Relaxed structures from a DFT study of NiAl (Pm-3m); in tension along [100]

They can include metastable forms, forms that only their symmetry keeps from distorting, and reference structures, such as a clean host or a free molecule. Many lattices were held, and may come from another functional.

The crystal (NiAl), relaxed in r2SCAN with its tensile strain held at 1% and its other strains free:
{"group": "P4/mmm", "cell": {"a": 2.849, "c": 2.889}, "sites": [["Al", "1d", 0.5, 0.5, 0.5], ["Ni", "1a", 0, 0, 0]]}

The crystal (NiAl), relaxed in r2SCAN with its tensile strain held at 2.5% and its other strains free:
{"group": "P4/mmm", "cell": {"a": 2.833, "c": 2.932}, "sites": [["Al", "1d", 0.5, 0.5, 0.5], ["Ni", "1a", 0, 0, 0]]}

The crystal (NiAl), relaxed in r2SCAN with its tensile strain held at 5% and its other strains free:
{"group": "P4/mmm", "cell": {"a": 2.806, "c": 3.003}, "sites": [["Al", "1d", 0.5, 0.5, 0.5], ["Ni", "1a", 0, 0, 0]]}

The crystal (NiAl), relaxed in r2SCAN with its tensile strain held at 7.5% and its other strains free:
{"group": "P4/mmm", "cell": {"a": 2.779, "c": 3.075}, "sites": [["Al", "1d", 0.5, 0.5, 0.5], ["Ni", "1a", 0, 0, 0]]}

The crystal (NiAl), relaxed in r2SCAN with its tensile strain held at 10% and its other strains free:
{"group": "P4/mmm", "cell": {"a": 2.753, "c": 3.146}, "sites": [["Al", "1d", 0.5, 0.5, 0.5], ["Ni", "1a", 0, 0, 0]]}

The crystal (NiAl), relaxed in r2SCAN with its tensile strain held at 12.5% and its other strains free:
{"group": "P4/mmm", "cell": {"a": 2.727, "c": 3.218}, "sites": [["Al", "1d", 0.5, 0.5, 0.5], ["Ni", "1a", 0, 0, 0]]}

The crystal (NiAl), relaxed in r2SCAN with its tensile strain held at 15% and its other strains free:
{"group": "P4/mmm", "cell": {"a": 2.702, "c": 3.289}, "sites": [["Al", "1d", 0.5, 0.5, 0.5], ["Ni", "1a", 0, 0, 0]]}

The crystal (NiAl), relaxed in r2SCAN with its tensile strain held at 17.5% and its other strains free:
{"group": "P4/mmm", "cell": {"a": 2.679, "c": 3.361}, "sites": [["Al", "1d", 0.5, 0.5, 0.5], ["Ni", "1a", 0, 0, 0]]}

The crystal (NiAl), relaxed in r2SCAN with its tensile strain held at 20% and its other strains free:
{"group": "P4/mmm", "cell": {"a": 2.657, "c": 3.433}, "sites": [["Al", "1d", 0.5, 0.5, 0.5], ["Ni", "1a", 0, 0, 0]]}

The crystal (NiAl), relaxed in r2SCAN with its tensile strain held at 22.5% and its other strains free:
{"group": "P4/mmm", "cell": {"a": 2.636, "c": 3.504}, "sites": [["Al", "1d", 0.5, 0.5, 0.5], ["Ni", "1a", 0, 0, 0]]}

The crystal (NiAl), relaxed in r2SCAN with its tensile strain held at 25% and its other strains free:
{"group": "P4/mmm", "cell": {"a": 2.617, "c": 3.576}, "sites": [["Al", "1d", 0.5, 0.5, 0.5], ["Ni", "1a", 0, 0, 0]]}

The crystal (NiAl), relaxed in r2SCAN with its tensile strain held at 27.5% and its other strains free:
{"group": "P4/mmm", "cell": {"a": 2.601, "c": 3.647}, "sites": [["Al", "1d", 0.5, 0.5, 0.5], ["Ni", "1a", 0, 0, 0]]}

The crystal (NiAl), relaxed in r2SCAN with its tensile strain held at 30% and its other strains free:
{"group": "P4/mmm", "cell": {"a": 2.587, "c": 3.719}, "sites": [["Al", "1d", 0.5, 0.5, 0.5], ["Ni", "1a", 0, 0, 0]]}

The crystal (NiAl), relaxed in r2SCAN with its tensile strain held at 32.5% and its other strains free:
{"group": "P4/mmm", "cell": {"a": 2.577, "c": 3.79}, "sites": [["Al", "1d", 0.5, 0.5, 0.5], ["Ni", "1a", 0, 0, 0]]}

The crystal (NiAl), relaxed in r2SCAN with its tensile strain held at 35% and its other strains free:
{"group": "P4/mmm", "cell": {"a": 2.569, "c": 3.862}, "sites": [["Al", "1d", 0.5, 0.5, 0.5], ["Ni", "1a", 0, 0, 0]]}

The crystal (NiAl), relaxed in r2SCAN with its tensile strain held at 37.5% and its other strains free:
{"group": "P4/mmm", "cell": {"a": 2.562, "c": 3.933}, "sites": [["Al", "1d", 0.5, 0.5, 0.5], ["Ni", "1a", 0, 0, 0]]}

The crystal (NiAl), relaxed in r2SCAN with its tensile strain held at 40% and its other strains free:
{"group": "P4/mmm", "cell": {"a": 2.557, "c": 4.005}, "sites": [["Al", "1d", 0.5, 0.5, 0.5], ["Ni", "1a", 0, 0, 0]]}

The crystal (NiAl), relaxed in r2SCAN with its tensile strain held at 42.5% and its other strains free:
{"group": "P4/mmm", "cell": {"a": 2.552, "c": 4.076}, "sites": [["Al", "1d", 0.5, 0.5, 0.5], ["Ni", "1a", 0, 0, 0]]}

The crystal (NiAl), relaxed in r2SCAN with its tensile strain held at 45% and its other strains free:
{"group": "P4/mmm", "cell": {"a": 2.548, "c": 4.148}, "sites": [["Al", "1d", 0.5, 0.5, 0.5], ["Ni", "1a", 0, 0, 0]]}

The crystal (NiAl), relaxed in r2SCAN with its tensile strain held at 47.5% and its other strains free:
{"group": "P4/mmm", "cell": {"a": 2.544, "c": 4.219}, "sites": [["Al", "1d", 0.5, 0.5, 0.5], ["Ni", "1a", 0, 0, 0]]}

The crystal (NiAl), relaxed in r2SCAN with its tensile strain held at 50% and its other strains free:
{"group": "P4/mmm", "cell": {"a": 2.541, "c": 4.291}, "sites": [["Al", "1d", 0.5, 0.5, 0.5], ["Ni", "1a", 0, 0, 0]]}

The crystal (NiAl), relaxed in r2SCAN with its tensile strain held at 52.5% and its other strains free:
{"group": "P4/mmm", "cell": {"a": 2.538, "c": 4.362}, "sites": [["Al", "1d", 0.5, 0.5, 0.5], ["Ni", "1a", 0, 0, 0]]}

The crystal (NiAl), relaxed in r2SCAN with its tensile strain held at 55% and its other strains free:
{"group": "P4/mmm", "cell": {"a": 2.535, "c": 4.434}, "sites": [["Al", "1d", 0.5, 0.5, 0.5], ["Ni", "1a", 0, 0, 0]]}

The crystal (NiAl), relaxed in r2SCAN with its tensile strain held at 57.5% and its other strains free:
{"group": "P4/mmm", "cell": {"a": 2.533, "c": 4.505}, "sites": [["Al", "1d", 0.5, 0.5, 0.5], ["Ni", "1a", 0, 0, 0]]}

The crystal (NiAl), relaxed in r2SCAN with its tensile strain held at 62.5% and its other strains free:
{"group": "P4/mmm", "cell": {"a": 2.528, "c": 4.648}, "sites": [["Al", "1d", 0.5, 0.5, 0.5], ["Ni", "1a", 0, 0, 0]]}

The crystal (NiAl), relaxed in r2SCAN with its tensile strain held at 65% and its other strains free:
{"group": "P4/mmm", "cell": {"a": 2.526, "c": 4.72}, "sites": [["Al", "1d", 0.5, 0.5, 0.5], ["Ni", "1a", 0, 0, 0]]}

The crystal (NiAl), relaxed in r2SCAN with its tensile strain held at 67.5% and its other strains free:
{"group": "P4/mmm", "cell": {"a": 2.523, "c": 4.791}, "sites": [["Al", "1d", 0.5, 0.5, 0.5], ["Ni", "1a", 0, 0, 0]]}

The crystal (NiAl), relaxed in r2SCAN with its tensile strain held at 60% and its other strains free:
{"group": "P4/mmm", "cell": {"a": 2.53, "c": 4.577}, "sites": [["Al", "1d", 0.5, 0.5, 0.5], ["Ni", "1a", 0, 0, 0]]}

The crystal (NiAl), relaxed in PBEsol with its tensile strain held at 1% and its other strains free:
{"group": "P4/mmm", "cell": {"a": 2.853, "c": 2.893}, "sites": [["Al", "1d", 0.5, 0.5, 0.5], ["Ni", "1a", 0, 0, 0]]}

The crystal (NiAl), relaxed in PBEsol with its tensile strain held at 2.5% and its other strains free:
{"group": "P4/mmm", "cell": {"a": 2.836, "c": 2.936}, "sites": [["Al", "1d", 0.5, 0.5, 0.5], ["Ni", "1a", 0, 0, 0]]}

The crystal (NiAl), relaxed in PBEsol with its tensile strain held at 5% and its other strains free:
{"group": "P4/mmm", "cell": {"a": 2.808, "c": 3.008}, "sites": [["Al", "1d", 0.5, 0.5, 0.5], ["Ni", "1a", 0, 0, 0]]}

The crystal (NiAl), relaxed in PBEsol with its tensile strain held at 7.5% and its other strains free:
{"group": "P4/mmm", "cell": {"a": 2.781, "c": 3.079}, "sites": [["Al", "1d", 0.5, 0.5, 0.5], ["Ni", "1a", 0, 0, 0]]}

The crystal (NiAl), relaxed in PBEsol with its tensile strain held at 10% and its other strains free:
{"group": "P4/mmm", "cell": {"a": 2.755, "c": 3.151}, "sites": [["Al", "1d", 0.5, 0.5, 0.5], ["Ni", "1a", 0, 0, 0]]}

The crystal (NiAl), relaxed in PBEsol with its tensile strain held at 12.5% and its other strains free:
{"group": "P4/mmm", "cell": {"a": 2.73, "c": 3.222}, "sites": [["Al", "1d", 0.5, 0.5, 0.5], ["Ni", "1a", 0, 0, 0]]}

The crystal (NiAl), relaxed in PBEsol with its tensile strain held at 15% and its other strains free:
{"group": "P4/mmm", "cell": {"a": 2.705, "c": 3.294}, "sites": [["Al", "1d", 0.5, 0.5, 0.5], ["Ni", "1a", 0, 0, 0]]}

The crystal (NiAl), relaxed in PBEsol with its tensile strain held at 17.5% and its other strains free:
{"group": "P4/mmm", "cell": {"a": 2.682, "c": 3.366}, "sites": [["Al", "1d", 0.5, 0.5, 0.5], ["Ni", "1a", 0, 0, 0]]}

The crystal (NiAl), relaxed in PBEsol with its tensile strain held at 20% and its other strains free:
{"group": "P4/mmm", "cell": {"a": 2.66, "c": 3.437}, "sites": [["Al", "1d", 0.5, 0.5, 0.5], ["Ni", "1a", 0, 0, 0]]}

The crystal (NiAl), relaxed in PBEsol with its tensile strain held at 22.5% and its other strains free:
{"group": "P4/mmm", "cell": {"a": 2.638, "c": 3.509}, "sites": [["Al", "1d", 0.5, 0.5, 0.5], ["Ni", "1a", 0, 0, 0]]}

The crystal (NiAl), relaxed in PBEsol with its tensile strain held at 25% and its other strains free:
{"group": "P4/mmm", "cell": {"a": 2.619, "c": 3.58}, "sites": [["Al", "1d", 0.5, 0.5, 0.5], ["Ni", "1a", 0, 0, 0]]}

The crystal (NiAl), relaxed in PBEsol with its tensile strain held at 27.5% and its other strains free:
{"group": "P4/mmm", "cell": {"a": 2.603, "c": 3.652}, "sites": [["Al", "1d", 0.5, 0.5, 0.5], ["Ni", "1a", 0, 0, 0]]}

The crystal (NiAl), relaxed in PBEsol with its tensile strain held at 30% and its other strains free:
{"group": "P4/mmm", "cell": {"a": 2.59, "c": 3.724}, "sites": [["Al", "1d", 0.5, 0.5, 0.5], ["Ni", "1a", 0, 0, 0]]}

The crystal (NiAl), relaxed in PBEsol with its tensile strain held at 32.5% and its other strains free:
{"group": "P4/mmm", "cell": {"a": 2.579, "c": 3.795}, "sites": [["Al", "1d", 0.5, 0.5, 0.5], ["Ni", "1a", 0, 0, 0]]}

The crystal (NiAl), relaxed in PBEsol with its tensile strain held at 35% and its other strains free:
{"group": "P4/mmm", "cell": {"a": 2.572, "c": 3.867}, "sites": [["Al", "1d", 0.5, 0.5, 0.5], ["Ni", "1a", 0, 0, 0]]}

The crystal (NiAl), relaxed in PBEsol with its tensile strain held at 37.5% and its other strains free:
{"group": "P4/mmm", "cell": {"a": 2.564, "c": 3.938}, "sites": [["Al", "1d", 0.5, 0.5, 0.5], ["Ni", "1a", 0, 0, 0]]}

The crystal (NiAl), relaxed in PBEsol with its tensile strain held at 40% and its other strains free:
{"group": "P4/mmm", "cell": {"a": 2.558, "c": 4.01}, "sites": [["Al", "1d", 0.5, 0.5, 0.5], ["Ni", "1a", 0, 0, 0]]}

The crystal (NiAl), relaxed in PBEsol with its tensile strain held at 42.5% and its other strains free:
{"group": "P4/mmm", "cell": {"a": 2.554, "c": 4.082}, "sites": [["Al", "1d", 0.5, 0.5, 0.5], ["Ni", "1a", 0, 0, 0]]}

The crystal (NiAl), relaxed in PBEsol with its tensile strain held at 45% and its other strains free:
{"group": "P4/mmm", "cell": {"a": 2.55, "c": 4.153}, "sites": [["Al", "1d", 0.5, 0.5, 0.5], ["Ni", "1a", 0, 0, 0]]}

The crystal (NiAl), relaxed in PBEsol with its tensile strain held at 47.5% and its other strains free:
{"group": "P4/mmm", "cell": {"a": 2.545, "c": 4.225}, "sites": [["Al", "1d", 0.5, 0.5, 0.5], ["Ni", "1a", 0, 0, 0]]}

The crystal (NiAl), relaxed in PBEsol with its tensile strain held at 50% and its other strains free:
{"group": "P4/mmm", "cell": {"a": 2.542, "c": 4.296}, "sites": [["Al", "1d", 0.5, 0.5, 0.5], ["Ni", "1a", 0, 0, 0]]}

The crystal (NiAl), relaxed in PBEsol with its tensile strain held at 52.5% and its other strains free:
{"group": "P4/mmm", "cell": {"a": 2.54, "c": 4.368}, "sites": [["Al", "1d", 0.5, 0.5, 0.5], ["Ni", "1a", 0, 0, 0]]}

The crystal (NiAl), relaxed in PBEsol with its tensile strain held at 55% and its other strains free:
{"group": "P4/mmm", "cell": {"a": 2.537, "c": 4.44}, "sites": [["Al", "1d", 0.5, 0.5, 0.5], ["Ni", "1a", 0, 0, 0]]}

The crystal (NiAl), relaxed in PBEsol with its tensile strain held at 62.5% and its other strains free:
{"group": "P4/mmm", "cell": {"a": 2.527, "c": 4.654}, "sites": [["Al", "1d", 0.5, 0.5, 0.5], ["Ni", "1a", 0, 0, 0]]}

The crystal (NiAl), relaxed in PBEsol with its tensile strain held at 65% and its other strains free:
{"group": "P4/mmm", "cell": {"a": 2.524, "c": 4.726}, "sites": [["Al", "1d", 0.5, 0.5, 0.5], ["Ni", "1a", 0, 0, 0]]}

The crystal (NiAl), relaxed in PBEsol with its tensile strain held at 67.5% and its other strains free:
{"group": "P4/mmm", "cell": {"a": 2.521, "c": 4.798}, "sites": [["Al", "1d", 0.5, 0.5, 0.5], ["Ni", "1a", 0, 0, 0]]}

The crystal (NiAl), relaxed in PBEsol with its tensile strain held at 60% and its other strains free:
{"group": "P4/mmm", "cell": {"a": 2.53, "c": 4.583}, "sites": [["Al", "1d", 0.5, 0.5, 0.5], ["Ni", "1a", 0, 0, 0]]}

The crystal (NiAl), relaxed in PBEsol with its tensile strain held at 57.5% and its other strains free:
{"group": "P4/mmm", "cell": {"a": 2.534, "c": 4.511}, "sites": [["Al", "1d", 0.5, 0.5, 0.5], ["Ni", "1a", 0, 0, 0]]}

The crystal (NiAl), relaxed in RPBE with its tensile strain held at 1% and its other strains free:
{"group": "P4/mmm", "cell": {"a": 2.904, "c": 2.945}, "sites": [["Al", "1d", 0.5, 0.5, 0.5], ["Ni", "1a", 0, 0, 0]]}

The crystal (NiAl), relaxed in RPBE with its tensile strain held at 2.5% and its other strains free:
{"group": "P4/mmm", "cell": {"a": 2.887, "c": 2.989}, "sites": [["Al", "1d", 0.5, 0.5, 0.5], ["Ni", "1a", 0, 0, 0]]}

The crystal (NiAl), relaxed in RPBE with its tensile strain held at 5% and its other strains free:
{"group": "P4/mmm", "cell": {"a": 2.859, "c": 3.062}, "sites": [["Al", "1d", 0.5, 0.5, 0.5], ["Ni", "1a", 0, 0, 0]]}

The crystal (NiAl), relaxed in RPBE with its tensile strain held at 7.5% and its other strains free:
{"group": "P4/mmm", "cell": {"a": 2.832, "c": 3.134}, "sites": [["Al", "1d", 0.5, 0.5, 0.5], ["Ni", "1a", 0, 0, 0]]}

The crystal (NiAl), relaxed in RPBE with its tensile strain held at 10% and its other strains free:
{"group": "P4/mmm", "cell": {"a": 2.805, "c": 3.207}, "sites": [["Al", "1d", 0.5, 0.5, 0.5], ["Ni", "1a", 0, 0, 0]]}

The crystal (NiAl), relaxed in RPBE with its tensile strain held at 12.5% and its other strains free:
{"group": "P4/mmm", "cell": {"a": 2.779, "c": 3.28}, "sites": [["Al", "1d", 0.5, 0.5, 0.5], ["Ni", "1a", 0, 0, 0]]}

The crystal (NiAl), relaxed in RPBE with its tensile strain held at 15% and its other strains free:
{"group": "P4/mmm", "cell": {"a": 2.755, "c": 3.353}, "sites": [["Al", "1d", 0.5, 0.5, 0.5], ["Ni", "1a", 0, 0, 0]]}

The crystal (NiAl), relaxed in RPBE with its tensile strain held at 17.5% and its other strains free:
{"group": "P4/mmm", "cell": {"a": 2.731, "c": 3.426}, "sites": [["Al", "1d", 0.5, 0.5, 0.5], ["Ni", "1a", 0, 0, 0]]}

The crystal (NiAl), relaxed in RPBE with its tensile strain held at 20% and its other strains free:
{"group": "P4/mmm", "cell": {"a": 2.709, "c": 3.499}, "sites": [["Al", "1d", 0.5, 0.5, 0.5], ["Ni", "1a", 0, 0, 0]]}

The crystal (NiAl), relaxed in RPBE with its tensile strain held at 22.5% and its other strains free:
{"group": "P4/mmm", "cell": {"a": 2.688, "c": 3.572}, "sites": [["Al", "1d", 0.5, 0.5, 0.5], ["Ni", "1a", 0, 0, 0]]}

The crystal (NiAl), relaxed in RPBE with its tensile strain held at 25% and its other strains free:
{"group": "P4/mmm", "cell": {"a": 2.669, "c": 3.645}, "sites": [["Al", "1d", 0.5, 0.5, 0.5], ["Ni", "1a", 0, 0, 0]]}

The crystal (NiAl), relaxed in RPBE with its tensile strain held at 27.5% and its other strains free:
{"group": "P4/mmm", "cell": {"a": 2.653, "c": 3.718}, "sites": [["Al", "1d", 0.5, 0.5, 0.5], ["Ni", "1a", 0, 0, 0]]}

The crystal (NiAl), relaxed in RPBE with its tensile strain held at 30% and its other strains free:
{"group": "P4/mmm", "cell": {"a": 2.639, "c": 3.791}, "sites": [["Al", "1d", 0.5, 0.5, 0.5], ["Ni", "1a", 0, 0, 0]]}

The crystal (NiAl), relaxed in RPBE with its tensile strain held at 32.5% and its other strains free:
{"group": "P4/mmm", "cell": {"a": 2.629, "c": 3.863}, "sites": [["Al", "1d", 0.5, 0.5, 0.5], ["Ni", "1a", 0, 0, 0]]}

The crystal (NiAl), relaxed in RPBE with its tensile strain held at 35% and its other strains free:
{"group": "P4/mmm", "cell": {"a": 2.622, "c": 3.936}, "sites": [["Al", "1d", 0.5, 0.5, 0.5], ["Ni", "1a", 0, 0, 0]]}

The crystal (NiAl), relaxed in RPBE with its tensile strain held at 37.5% and its other strains free:
{"group": "P4/mmm", "cell": {"a": 2.614, "c": 4.009}, "sites": [["Al", "1d", 0.5, 0.5, 0.5], ["Ni", "1a", 0, 0, 0]]}

The crystal (NiAl), relaxed in RPBE with its tensile strain held at 40% and its other strains free:
{"group": "P4/mmm", "cell": {"a": 2.608, "c": 4.082}, "sites": [["Al", "1d", 0.5, 0.5, 0.5], ["Ni", "1a", 0, 0, 0]]}

The crystal (NiAl), relaxed in RPBE with its tensile strain held at 42.5% and its other strains free:
{"group": "P4/mmm", "cell": {"a": 2.604, "c": 4.155}, "sites": [["Al", "1d", 0.5, 0.5, 0.5], ["Ni", "1a", 0, 0, 0]]}

The crystal (NiAl), relaxed in RPBE with its tensile strain held at 45% and its other strains free:
{"group": "P4/mmm", "cell": {"a": 2.6, "c": 4.228}, "sites": [["Al", "1d", 0.5, 0.5, 0.5], ["Ni", "1a", 0, 0, 0]]}

The crystal (NiAl), relaxed in RPBE with its tensile strain held at 47.5% and its other strains free:
{"group": "P4/mmm", "cell": {"a": 2.597, "c": 4.301}, "sites": [["Al", "1d", 0.5, 0.5, 0.5], ["Ni", "1a", 0, 0, 0]]}

The crystal (NiAl), relaxed in RPBE with its tensile strain held at 50% and its other strains free:
{"group": "P4/mmm", "cell": {"a": 2.594, "c": 4.374}, "sites": [["Al", "1d", 0.5, 0.5, 0.5], ["Ni", "1a", 0, 0, 0]]}

The crystal (NiAl), relaxed in RPBE with its tensile strain held at 52.5% and its other strains free:
{"group": "P4/mmm", "cell": {"a": 2.591, "c": 4.447}, "sites": [["Al", "1d", 0.5, 0.5, 0.5], ["Ni", "1a", 0, 0, 0]]}

The crystal (NiAl), relaxed in RPBE with its tensile strain held at 55% and its other strains free:
{"group": "P4/mmm", "cell": {"a": 2.588, "c": 4.519}, "sites": [["Al", "1d", 0.5, 0.5, 0.5], ["Ni", "1a", 0, 0, 0]]}

The crystal (NiAl), relaxed in RPBE with its tensile strain held at 60% and its other strains free:
{"group": "P4/mmm", "cell": {"a": 2.583, "c": 4.665}, "sites": [["Al", "1d", 0.5, 0.5, 0.5], ["Ni", "1a", 0, 0, 0]]}

The crystal (NiAl), relaxed in RPBE with its tensile strain held at 62.5% and its other strains free:
{"group": "P4/mmm", "cell": {"a": 2.58, "c": 4.738}, "sites": [["Al", "1d", 0.5, 0.5, 0.5], ["Ni", "1a", 0, 0, 0]]}

The crystal (NiAl), relaxed in RPBE with its tensile strain held at 65% and its other strains free:
{"group": "P4/mmm", "cell": {"a": 2.578, "c": 4.811}, "sites": [["Al", "1d", 0.5, 0.5, 0.5], ["Ni", "1a", 0, 0, 0]]}

The crystal (NiAl), relaxed in RPBE with its tensile strain held at 57.5% and its other strains free:
{"group": "P4/mmm", "cell": {"a": 2.586, "c": 4.592}, "sites": [["Al", "1d", 0.5, 0.5, 0.5], ["Ni", "1a", 0, 0, 0]]}
